Relaxed crystal structures

CeCu2In (Fm-3m), relaxed in r2SCAN:
{"group": "Fm-3m", "cell": {"a": 6.743}, "sites": [["Ce", "4a", 0, 0, 0], ["Cu", "8c", 0.25, 0.25, 0.25], ["In", "4b", 0.5, 0.5, 0.5]]}
